Relaxed structures from a DFT study of these cases:
- a Ga dangling bond (backed by three N) with added OH near the interface of SiO2 on the polar faces of GaN
- a Ga dangling bond (backed by three N) near the interface of SiO2 on the polar faces of GaN

They can include metastable forms and reference structures, such as a clean host or a free molecule. Learned potentials proposed many of the starting structures, and made any amorphous part.

A periodic cell (Ga79H6N75O74Si33), relaxed in r2SCAN:
267
Lattice="11.4786 0 0 -0.4415 11.4701 0 0.483 -0.349 25.1699" pbc="T T T"
N 2.291 8.859 0.427
N 8.447 7.212 0.508
N 4.578 11.124 0.592
N 9.368 4.192 0.69
N 6.238 4.891 0.735
N 3.21 5.743 0.706
N 0.106 6.491 0.707
N 5.4 8.022 0.677
N 1.876 0.473 0.833
N 0.996 3.478 0.838
N 10.696 9.573 0.817
N 7.705 10.365 0.835
N 10.3 1.197 0.896
N 7.183 1.933 0.886
N 4.096 2.731 0.955
Ga 4.06 9.357 1.212
Ga 3.704 0.892 1.346
Ga 8.002 5.44 1.264
Ga 1.868 7.071 1.259
Ga 10.242 7.744 1.251
Ga 7.185 8.558 1.322
Ga 1.016 10.1 1.31
Ga 6.742 0.123 1.38
Ga 8.962 2.439 1.429
Ga 2.749 4.005 1.427
Ga 11.109 4.748 1.355
Ga 4.985 6.212 1.364
Ga 0.549 1.712 1.492
Ga 5.866 3.194 1.515
Ga 9.44 10.897 1.487
N 8.044 5.498 3.249
N 1.883 7.05 3.241
N 10.236 7.778 3.237
N 4.075 9.32 3.211
N 6.735 0.123 3.337
N 3.663 0.893 3.322
N 11.131 4.726 3.311
N 4.971 6.259 3.304
N 7.174 8.54 3.273
N 1.006 10.073 3.271
N 0.567 1.68 3.409
N 8.936 2.439 3.379
N 5.853 3.193 3.427
N 2.751 3.981 3.359
N 9.402 10.848 3.409
Ga 3.2 5.772 3.942
Ga 0.105 6.525 3.9
Ga 8.491 7.263 3.93
Ga 5.397 8.052 3.917
Ga 2.332 8.817 3.926
Ga 10.726 9.543 3.94
Ga 1.896 0.379 3.959
Ga 10.273 1.172 4.019
Ga 7.175 1.903 4.004
Ga 4.068 2.681 3.995
Ga 0.985 3.476 3.99
Ga 9.359 4.241 3.957
Ga 6.3 4.998 3.973
Ga 7.62 10.319 3.967
Ga 4.528 11.082 3.955
N 1.879 0.374 5.91
N 7.158 1.909 5.939
N 4.062 2.686 5.942
N 0.982 3.454 5.918
N 9.353 4.237 5.904
N 6.288 4.996 5.918
N 3.212 5.757 5.888
N 0.111 6.517 5.872
N 8.488 7.271 5.893
N 5.409 8.045 5.889
N 2.334 8.82 5.891
N 10.73 9.552 5.894
N 7.62 10.318 5.922
N 4.53 11.084 5.918
N 10.27 1.156 5.963
Ga 8.924 2.444 6.535
Ga 11.131 4.721 6.522
Ga 1.892 7.027 6.506
Ga 10.252 7.785 6.529
Ga 9.399 10.814 6.545
Ga 6.739 0.123 6.566
Ga 3.634 0.887 6.553
Ga 0.579 1.665 6.564
Ga 5.841 3.21 6.553
Ga 2.735 3.985 6.552
Ga 8.037 5.501 6.585
Ga 4.969 6.264 6.564
Ga 7.171 8.541 6.564
Ga 4.098 9.306 6.567
Ga 0.997 10.075 6.566
N 1.914 7.024 8.444
N 6.747 0.126 8.524
N 3.623 0.884 8.503
N 0.594 1.651 8.516
N 8.909 2.436 8.462
N 5.829 3.216 8.496
N 2.705 3.991 8.487
N 11.123 4.697 8.46
N 8.019 5.496 8.548
N 4.978 6.257 8.527
N 10.24 7.786 8.487
N 7.178 8.546 8.529
N 4.113 9.305 8.548
N 0.996 10.076 8.547
N 9.419 10.796 8.497
Ga 10.259 1.161 9.023
Ga 0.127 6.496 8.974
Ga 7.149 1.939 9.13
Ga 4.032 2.713 9.082
Ga 9.357 4.204 9.124
Ga 2.321 8.79 9.116
Ga 4.529 11.127 9.13
Ga 1.889 0.382 9.226
Ga 0.968 3.445 9.201
Ga 6.252 4.969 9.235
Ga 3.217 5.728 9.183
Ga 8.486 7.27 9.191
Ga 5.445 8.009 9.203
Ga 10.729 9.527 9.205
Ga 7.656 10.329 9.167
N 10.224 1.156 10.902
N 0.181 6.494 10.852
N 3.977 2.739 10.954
N 7.118 1.947 11.076
N 9.323 4.192 11.063
N 3.239 5.741 11.12
N 2.349 8.794 11.093
N 7.722 10.355 11.116
N 4.514 11.136 11.121
N 0.867 3.406 11.195
N 6.199 4.949 11.247
N 8.478 7.257 11.171
N 5.476 8.04 11.227
N 1.909 0.374 11.298
N 10.778 9.458 11.268
Ga 1.894 6.961 11.536
Ga 4.122 9.326 11.468
Ga 11.083 4.794 11.601
Ga 6.781 0.158 11.695
Ga 3.721 1.052 11.742
Ga 0.428 1.574 11.719
Ga 8.911 2.396 11.659
Ga 5.695 3.113 11.714
Ga 10.307 7.568 11.664
Ga 9.521 10.889 11.681
Ga 7.994 5.432 11.768
Ga 7.254 8.615 11.892
Ga 1.074 10.032 11.925
Ga 4.909 6.254 11.963
Ga 2.681 3.92 12.106
O 10.545 6.008 13.021
O 10.963 0.285 13.199
O 4.937 2.064 13.224
O 6.667 -0.123 13.448
O 8.971 1.999 13.433
O 1.47 7.001 13.396
O 8.113 5.316 13.573
H 1.45 7.947 13.708
O 7.409 8.966 13.688
O 1.526 9.577 13.689
O 4.828 6.496 13.799
H 1.835 6.38 14.076
Si 9.545 5.573 14.236
Si 9.846 0.93 14.256
Si 7.084 10.389 14.405
Si 4.976 2.486 14.805
O 8.504 11.145 14.785
O 6.067 3.699 14.911
O 10.097 4.256 14.973
Si 2.448 9.571 15.027
O 3.543 10.757 14.953
O 3.257 8.168 15.09
O 2.791 5.6 15.232
Si 4.021 6.738 15.166
O 3.52 3.006 15.294
O 9.619 6.834 15.261
O 10.637 1.697 15.448
O 0.977 3.603 15.681
O 6.096 10.282 15.708
O 5.433 1.276 15.775
Si 10.898 3.229 15.922
Si 2.497 4.107 15.874
Si 4.758 11.155 15.982
O 7.406 5.833 16.085
Si 6.81 4.307 16.212
O 1.536 9.684 16.334
Si 8.551 6.951 16.459
O 4.834 6.728 16.586
O 7.933 3.267 16.716
O 8.197 8.524 16.679
O 10.495 9.896 16.855
O 2.697 4.266 17.445
O 5.687 4.415 17.386
O 10.382 3.346 17.472
Si 0.48 9.644 17.535
Si 9.02 9.666 17.502
O 4.242 10.835 17.481
O 8.091 10.976 17.695
Si 5.325 5.907 17.925
O 9.171 6.489 17.882
Si 8.857 3.193 18.057
O 0.543 8.202 18.292
O 0.869 10.839 18.567
O 6.656 6.437 18.725
O 8.611 1.816 18.85
Si 2.772 4.91 18.907
Si 4.876 -0.153 19.019
Si 8.008 0.327 19.009
O 4.113 5.829 18.984
O 9.404 9.227 19.022
O 6.415 0.319 19.15
O 8.405 4.365 19.091
Si 8.194 5.974 19.076
O 1.481 5.841 19.188
O 3.963 1.166 19.263
Si 1.009 7.336 19.59
O 2.879 3.655 19.892
O 4.035 10.07 20
Si 1.18 -0.11 20.106
O 2.29 8.078 20.227
O 1.635 1.426 20.322
Si 3.118 2.114 20.28
Si 9.431 10.12 20.385
O 8.133 11.075 20.352
O 8.648 6.616 20.474
O 10.684 11.127 20.542
O 11.26 7.17 20.654
Si 2.885 9.401 20.945
O 1.691 10.485 21.067
Si 9.801 7.378 21.317
O 9.483 8.957 21.49
O 3.977 2.225 21.641
O 5.332 0.045 22.322
O 3.254 8.943 22.465
Si 4.826 1.49 22.79
O 9.686 6.766 22.838
O 5.731 8.963 23.394
O 4.917 4.473 23.494
O 11.062 4.585 23.529
O 2.324 5.045 23.544
O 1.128 7.647 23.489
O 6.046 2.242 23.558
O 9.766 2.23 23.604
O 8.362 4.424 23.618
O 6.974 6.565 23.642
O 1.105 1.186 23.711
O 7.777 -0.247 23.787
O 4.274 6.913 23.788
O 8.314 8.636 23.824
Si 2.29 8.705 23.772
Ga 5.587 10.703 23.769
O 9.899 10.653 23.813
O 3.678 1.056 23.922
Ga 0.758 5.9 23.919
Si 8.529 7.051 23.94
O 1.639 10.203 23.86
Si 9.787 3.77 24.036
Ga 6.601 4.01 23.958
Ga 10.841 0.894 24.094
Si 3.772 5.385 24.079
Si 5.734 7.562 24.076
Si 2.301 0.285 24.243
Si 8.433 10.171 24.235
H 7.637 1.552 25.03
H 1.487 3.076 24.984
H 11.123 9.343 24.97
H 4.656 2.404 25.11

A periodic cell (Ga79H6N75O74Si33), relaxed in r2SCAN:
267
Lattice="11.4786 0 0 -0.4415 11.4701 0 0.483 -0.349 25.1699" pbc="T T T"
N 2.274 8.867 0.44
N 8.438 7.224 0.491
N 4.569 11.127 0.599
N 9.352 4.203 0.697
N 6.222 4.901 0.744
N 3.197 5.753 0.717
N 0.092 6.499 0.715
N 5.386 8.026 0.685
N 1.861 0.479 0.847
N 0.983 3.49 0.847
N 10.684 9.583 0.821
N 7.695 10.364 0.823
N 10.286 1.208 0.902
N 7.167 1.943 0.893
N 4.082 2.744 0.965
Ga 10.226 7.755 1.247
Ga 4.048 9.364 1.219
Ga 3.695 0.902 1.342
Ga 7.986 5.457 1.26
Ga 1.853 7.08 1.267
Ga 7.174 8.562 1.319
Ga 1 10.109 1.322
Ga 6.735 0.127 1.376
Ga 8.946 2.451 1.429
Ga 2.736 4.017 1.439
Ga 11.093 4.759 1.36
Ga 4.97 6.221 1.377
Ga 0.537 1.724 1.494
Ga 5.852 3.207 1.526
Ga 9.423 10.906 1.483
N 1.867 7.066 3.249
N 10.218 7.796 3.237
N 4.062 9.335 3.222
N 6.721 0.139 3.337
N 3.653 0.913 3.325
N 11.114 4.745 3.318
N 8.023 5.521 3.252
N 4.954 6.277 3.319
N 7.156 8.555 3.274
N 0.993 10.089 3.281
N 0.553 1.699 3.413
N 8.916 2.46 3.38
N 5.837 3.216 3.44
N 2.738 4.002 3.37
N 9.382 10.864 3.407
Ga 0.088 6.545 3.901
Ga 8.474 7.284 3.934
Ga 5.383 8.068 3.932
Ga 2.319 8.832 3.932
Ga 10.709 9.562 3.939
Ga 1.886 0.4 3.954
Ga 10.254 1.192 4.008
Ga 7.156 1.919 4.005
Ga 4.054 2.702 4.004
Ga 0.971 3.496 3.991
Ga 9.338 4.263 3.955
Ga 6.283 5.021 3.99
Ga 3.184 5.794 3.957
Ga 7.6 10.333 3.968
Ga 4.514 11.099 3.958
N 1.872 0.404 5.904
N 10.248 1.187 5.949
N 7.133 1.933 5.941
N 0.972 3.484 5.92
N 9.327 4.269 5.904
N 6.266 5.029 5.943
N 3.193 5.788 5.907
N 0.092 6.545 5.873
N 8.47 7.301 5.898
N 5.392 8.065 5.912
N 2.321 8.839 5.896
N 10.713 9.581 5.891
N 7.593 10.339 5.924
N 4.512 11.107 5.924
N 4.048 2.719 5.956
Ga 0.56 1.688 6.54
Ga 8.9 2.472 6.522
Ga 11.11 4.747 6.509
Ga 1.865 7.055 6.521
Ga 10.235 7.815 6.53
Ga 9.374 10.845 6.526
Ga 6.719 0.148 6.574
Ga 3.625 0.917 6.556
Ga 5.828 3.238 6.567
Ga 2.722 4.019 6.563
Ga 8.019 5.538 6.598
Ga 4.941 6.291 6.601
Ga 7.155 8.564 6.585
Ga 4.079 9.331 6.58
Ga 0.989 10.105 6.551
N 8.876 2.47 8.444
N 11.101 4.716 8.44
N 6.726 0.157 8.534
N 3.625 0.931 8.508
N 0.57 1.676 8.484
N 5.821 3.253 8.518
N 2.695 4.041 8.509
N 1.869 7.06 8.464
N 10.228 7.831 8.483
N 0.998 10.121 8.516
N 9.384 10.841 8.469
N 8.001 5.547 8.566
N 4.931 6.288 8.585
N 7.162 8.568 8.56
N 4.089 9.334 8.561
Ga 10.23 1.201 8.991
Ga 0.082 6.513 8.993
Ga 7.136 1.966 9.149
Ga 4.026 2.756 9.08
Ga 0.945 3.462 9.148
Ga 9.335 4.231 9.107
Ga 2.291 8.825 9.134
Ga 4.512 11.151 9.146
Ga 1.881 0.425 9.204
Ga 3.149 5.798 9.232
Ga 8.5 7.314 9.233
Ga 5.42 8.051 9.234
Ga 10.721 9.599 9.154
Ga 7.637 10.362 9.171
Ga 6.241 5.009 9.26
N 10.192 1.227 10.867
N 0.072 6.469 10.862
N 3.973 2.805 10.967
N 9.312 4.206 11.023
N 7.099 1.971 11.106
N 0.893 3.406 11.12
N 2.306 8.825 11.098
N 10.781 9.611 11.142
N 7.703 10.388 11.122
N 4.502 11.163 11.139
N 1.916 0.445 11.223
N 3.101 5.828 11.226
N 8.539 7.32 11.242
N 6.203 4.996 11.279
N 5.439 8.076 11.26
Ga 4.066 9.359 11.525
Ga 11.073 4.745 11.599
Ga 9.504 10.96 11.626
Ga 6.764 0.176 11.733
Ga 3.712 1.075 11.746
Ga 0.417 1.585 11.66
Ga 8.897 2.441 11.681
Ga 1.69 7.084 11.692
Ga 10.401 7.779 11.679
Ga 5.703 3.147 11.751
Ga 2.644 3.986 11.814
Ga 8.04 5.476 11.776
Ga 7.247 8.641 11.909
Ga 1.055 10.113 11.927
Ga 4.878 6.289 11.974
O 0.378 7.829 13.036
O 11.049 0.358 13.125
O 4.87 2.034 13.216
H 2.609 3.837 13.331
O 11.085 5.244 13.349
O 9.062 2.034 13.45
O 6.715 -0.092 13.493
O 8.396 5.189 13.511
O 1.769 10.159 13.591
O 7.364 8.951 13.702
O 4.835 6.279 13.798
H 0.234 7.3 13.834
Si 9.934 0.928 14.233
Si 9.789 5.288 14.295
Si 7.151 10.395 14.415
O 3.05 7.986 14.6
O 8.626 11.088 14.663
Si 4.973 2.412 14.821
O 6.134 3.573 14.86
Si 2.498 9.508 14.859
O 3.799 10.446 15.012
Si 3.894 6.651 15.054
O 9.797 6.697 15.162
O 3.523 2.942 15.314
O 2.754 5.49 15.272
O 9.921 4.106 15.363
O 10.684 1.579 15.506
O 5.397 1.191 15.781
O 0.953 3.499 15.785
O 6.296 10.338 15.803
Si 2.481 4.025 15.922
O 7.481 5.796 15.952
Si 4.864 11.06 16.047
Si 10.899 3.078 16.103
Si 6.843 4.288 16.144
O 1.621 9.479 16.209
Si 8.682 6.868 16.331
O 4.729 6.859 16.472
O 8.383 8.464 16.556
O 7.861 3.228 16.817
O 10.628 9.865 16.856
O 5.625 4.516 17.195
O 2.711 4.145 17.49
Si 0.629 9.551 17.467
Si 9.142 9.599 17.458
O 4.297 10.757 17.527
O 10.369 3.117 17.65
O 8.249 10.938 17.697
Si 5.304 6.001 17.768
O 9.212 6.391 17.792
Si 8.802 3.133 18.143
O 0.633 8.134 18.28
O 1.105 10.749 18.471
O 6.671 6.474 18.56
O 8.507 1.774 18.946
Si 2.849 4.876 18.9
O 4.136 5.87 18.878
Si 8.084 0.226 19.023
Si 8.187 5.977 18.989
O 9.455 9.105 18.978
Si 4.947 -0.254 19.065
O 8.371 4.365 19.12
O 6.504 0.102 19.178
O 1.542 5.773 19.211
O 4.119 1.118 19.327
Si 1.043 7.261 19.594
O 3.052 3.65 19.912
Si 1.298 -0.147 19.979
O 4.071 9.975 20.034
O 1.719 1.405 20.176
Si 3.206 2.088 20.262
O 2.275 8.025 20.302
Si 9.543 10.042 20.311
O 10.785 11.073 20.331
O 8.621 6.664 20.381
O 8.243 10.986 20.354
O 11.262 7.046 20.61
Si 2.893 9.36 20.973
O 1.739 10.492 21.045
Si 9.81 7.328 21.262
O 9.634 8.928 21.46
O 3.941 2.192 21.692
O 5.341 0.038 22.326
O 3.245 8.947 22.51
Si 4.823 1.47 22.815
O 9.638 6.723 22.782
O 5.739 8.96 23.402
O 4.899 4.466 23.509
O 11.046 4.594 23.541
O 1.101 7.654 23.504
O 6.034 2.234 23.585
O 9.759 2.238 23.612
O 8.341 4.417 23.627
O 2.31 5.049 23.557
O 6.963 6.572 23.647
O 1.107 1.207 23.727
O 7.773 -0.24 23.791
O 4.266 6.91 23.796
O 8.34 8.646 23.78
Si 2.26 8.713 23.794
Ga 5.587 10.697 23.775
O 9.901 10.669 23.813
Ga 0.745 5.904 23.925
Si 8.521 7.058 23.91
O 1.597 10.206 23.873
O 3.69 1.015 23.956
Si 9.771 3.776 24.042
Ga 6.585 4.007 23.966
Ga 10.84 0.908 24.099
Si 3.759 5.387 24.089
Si 5.723 7.561 24.084
Si 8.434 10.176 24.219
Si 2.288 0.284 24.256
H 7.615 1.565 25.036
H 1.478 3.09 24.993
H 11.116 9.356 24.974
H 4.647 2.426 25.12

A periodic cell (Ga79H6N75O74Si33, charge +1, net moment 1 μB), relaxed in r2SCAN:
267
Lattice="11.4786 0 0 -0.4415 11.4701 0 0.483 -0.349 25.1699" pbc="T T T"
N 2.28 8.871 0.44
N 8.443 7.229 0.492
N 4.576 11.131 0.603
N 9.358 4.209 0.7
N 6.228 4.909 0.746
N 3.204 5.758 0.719
N 0.098 6.504 0.714
N 5.391 8.031 0.685
N 1.868 0.482 0.85
N 0.989 3.495 0.85
N 10.689 9.586 0.825
N 7.701 10.368 0.827
N 10.292 1.212 0.904
N 7.172 1.948 0.895
N 4.086 2.748 0.962
Ga 10.231 7.759 1.244
Ga 4.053 9.367 1.218
Ga 3.7 0.906 1.342
Ga 7.994 5.463 1.26
Ga 1.858 7.085 1.264
Ga 7.18 8.567 1.317
Ga 1.005 10.112 1.321
Ga 6.742 0.131 1.377
Ga 8.953 2.456 1.428
Ga 2.74 4.023 1.439
Ga 11.099 4.765 1.359
Ga 4.976 6.229 1.377
Ga 0.542 1.728 1.494
Ga 5.857 3.212 1.523
Ga 9.429 10.911 1.483
N 10.224 7.8 3.24
N 4.067 9.339 3.224
N 6.726 0.144 3.339
N 3.659 0.918 3.327
N 11.12 4.749 3.32
N 8.029 5.525 3.255
N 4.96 6.282 3.321
N 1.873 7.07 3.25
N 7.161 8.559 3.276
N 0.999 10.093 3.283
N 0.559 1.704 3.415
N 8.921 2.465 3.382
N 5.842 3.221 3.439
N 2.744 4.006 3.373
N 9.387 10.869 3.41
Ga 0.094 6.55 3.9
Ga 8.48 7.288 3.935
Ga 5.389 8.073 3.932
Ga 2.325 8.836 3.932
Ga 10.715 9.565 3.938
Ga 1.892 0.403 3.954
Ga 10.26 1.196 4.007
Ga 7.162 1.923 4.004
Ga 4.06 2.705 4.004
Ga 0.977 3.501 3.991
Ga 9.344 4.267 3.954
Ga 6.288 5.025 3.99
Ga 3.19 5.798 3.957
Ga 7.606 10.337 3.967
Ga 4.519 11.103 3.958
N 1.876 0.41 5.906
N 7.136 1.938 5.942
N 0.976 3.49 5.924
N 9.332 4.274 5.907
N 6.27 5.034 5.945
N 3.197 5.794 5.91
N 0.096 6.551 5.876
N 8.474 7.307 5.902
N 5.396 8.07 5.915
N 2.324 8.845 5.898
N 10.718 9.586 5.893
N 7.597 10.344 5.926
N 4.516 11.112 5.926
N 10.252 1.192 5.95
N 4.051 2.724 5.958
Ga 0.563 1.694 6.542
Ga 8.902 2.478 6.523
Ga 11.114 4.755 6.511
Ga 1.869 7.062 6.524
Ga 10.238 7.821 6.533
Ga 9.376 10.851 6.527
Ga 6.721 0.154 6.576
Ga 3.628 0.923 6.559
Ga 5.832 3.244 6.569
Ga 2.726 4.026 6.566
Ga 8.022 5.545 6.6
Ga 4.945 6.298 6.605
Ga 7.157 8.57 6.588
Ga 4.082 9.338 6.583
Ga 0.992 10.111 6.555
N 8.879 2.475 8.446
N 11.106 4.723 8.444
N 6.729 0.162 8.537
N 3.628 0.936 8.511
N 0.573 1.681 8.486
N 5.824 3.259 8.52
N 2.699 4.047 8.514
N 1.873 7.065 8.467
N 10.233 7.837 8.487
N 1.002 10.127 8.52
N 9.387 10.846 8.47
N 8.005 5.553 8.568
N 4.934 6.294 8.59
N 7.165 8.573 8.563
N 4.093 9.339 8.563
Ga 10.235 1.204 8.995
Ga 0.089 6.519 9.002
Ga 4.032 2.758 9.086
Ga 9.34 4.234 9.111
Ga 2.296 8.83 9.142
Ga 1.886 0.429 9.212
Ga 7.14 1.969 9.154
Ga 0.951 3.463 9.154
Ga 3.154 5.802 9.241
Ga 8.504 7.319 9.239
Ga 5.423 8.056 9.243
Ga 10.726 9.606 9.16
Ga 7.641 10.366 9.176
Ga 4.515 11.154 9.154
Ga 6.245 5.012 9.266
N 10.193 1.234 10.869
N 0.076 6.478 10.87
N 3.972 2.813 10.972
N 9.318 4.21 11.025
N 7.1 1.977 11.109
N 0.893 3.411 11.123
N 2.308 8.828 11.102
N 10.781 9.619 11.144
N 7.705 10.394 11.125
N 4.502 11.169 11.143
N 1.918 0.452 11.226
N 3.101 5.835 11.232
N 8.541 7.326 11.243
N 6.207 5 11.282
N 5.439 8.084 11.266
Ga 4.063 9.368 11.544
Ga 11.076 4.754 11.608
Ga 9.503 10.969 11.637
Ga 6.763 0.182 11.742
Ga 0.416 1.589 11.673
Ga 8.896 2.447 11.691
Ga 1.69 7.093 11.711
Ga 10.399 7.789 11.691
Ga 3.713 1.082 11.761
Ga 5.703 3.153 11.764
Ga 2.645 3.993 11.822
Ga 8.041 5.486 11.785
Ga 7.244 8.649 11.918
Ga 1.053 10.12 11.937
Ga 4.88 6.298 11.985
O 0.371 7.85 13.039
O 11.058 0.369 13.125
O 4.875 2.036 13.217
H 2.6 3.84 13.338
O 11.096 5.251 13.351
O 6.721 -0.092 13.497
O 9.069 2.037 13.452
O 8.412 5.189 13.51
O 1.798 10.168 13.584
O 7.367 8.953 13.707
O 4.842 6.276 13.803
H 0.232 7.376 13.871
Si 9.942 0.934 14.24
Si 9.803 5.293 14.304
Si 7.158 10.398 14.424
O 3.054 7.985 14.585
O 8.638 11.086 14.652
Si 4.98 2.417 14.827
O 6.145 3.573 14.857
Si 2.512 9.509 14.861
O 3.819 10.438 15.015
Si 3.898 6.653 15.058
O 9.807 6.704 15.163
O 3.528 2.951 15.308
O 2.757 5.494 15.273
O 9.932 4.106 15.362
O 10.691 1.582 15.511
O 5.398 1.192 15.782
O 0.961 3.5 15.788
O 6.309 10.348 15.812
Si 2.487 4.029 15.928
O 7.494 5.798 15.944
Si 10.908 3.081 16.111
Si 6.852 4.292 16.144
Si 4.873 11.062 16.055
O 1.626 9.478 16.202
Si 8.689 6.873 16.335
O 4.733 6.867 16.471
O 8.389 8.468 16.555
O 7.869 3.233 16.818
O 10.635 9.863 16.854
O 5.629 4.525 17.188
O 2.722 4.148 17.494
Si 0.636 9.551 17.465
Si 9.15 9.601 17.461
O 4.299 10.759 17.531
O 10.376 3.123 17.655
O 8.26 10.942 17.698
Si 5.311 6.008 17.768
O 9.219 6.393 17.793
Si 8.807 3.137 18.147
O 0.644 8.134 18.278
O 1.113 10.748 18.469
O 6.68 6.48 18.556
O 8.515 1.778 18.948
Si 2.858 4.884 18.903
O 4.145 5.878 18.878
Si 8.092 0.23 19.023
Si 8.194 5.98 18.991
O 9.462 9.105 18.98
Si 4.954 -0.246 19.067
O 8.375 4.369 19.123
O 6.511 0.108 19.175
O 1.552 5.779 19.216
O 4.126 1.126 19.33
Si 1.05 7.266 19.596
O 3.063 3.659 19.916
Si 1.299 -0.142 19.973
O 4.08 9.988 20.045
O 1.715 1.414 20.159
Si 3.2 2.094 20.252
O 2.278 8.035 20.309
Si 9.547 10.044 20.312
O 10.79 11.074 20.331
O 8.627 6.666 20.385
O 8.247 10.987 20.356
O 11.269 7.052 20.613
Si 2.895 9.372 20.972
O 1.747 10.51 21.047
Si 9.816 7.334 21.26
O 9.636 8.932 21.465
O 3.916 2.183 21.697
O 5.39 0.063 22.322
O 3.25 8.97 22.516
Si 4.814 1.478 22.808
O 9.648 6.729 22.786
O 5.737 8.966 23.403
O 4.907 4.468 23.508
O 11.058 4.589 23.544
O 1.112 7.651 23.501
O 9.756 2.237 23.623
O 6.019 2.258 23.579
O 8.355 4.426 23.626
O 2.316 5.043 23.564
O 6.969 6.571 23.649
O 1.117 1.217 23.735
O 7.776 -0.231 23.801
O 4.276 6.908 23.79
O 8.335 8.65 23.785
Si 2.26 8.718 23.792
Ga 5.593 10.699 23.786
O 9.907 10.672 23.818
Ga 0.751 5.904 23.919
Si 8.529 7.063 23.908
O 1.581 10.204 23.882
O 3.706 0.982 23.951
Si 9.78 3.778 24.043
Ga 6.601 4.04 23.966
Ga 10.848 0.911 24.096
Si 3.762 5.389 24.091
Si 5.729 7.564 24.081
Si 8.44 10.18 24.221
Si 2.288 0.279 24.257
H 7.63 1.567 25.038
H 1.483 3.095 24.995
H 11.121 9.361 24.978
H 4.65 2.431 25.118
